Relaxed crystal structures

NaHf2N3 (Cmc21), relaxed in r2SCAN:
{"group": "Cmc2_1", "cell": {"a": 10.875, "b": 6.373, "c": 5.46}, "sites": [["Hf", "8b", 0.1679, 0.1628, 0], ["Na", "4a", 0, 0.3426, 0.4815], ["N", "4a", 0, 0.2745, 0.9355], ["N", "8b", 0.1944, 0.1403, 0.373]]}
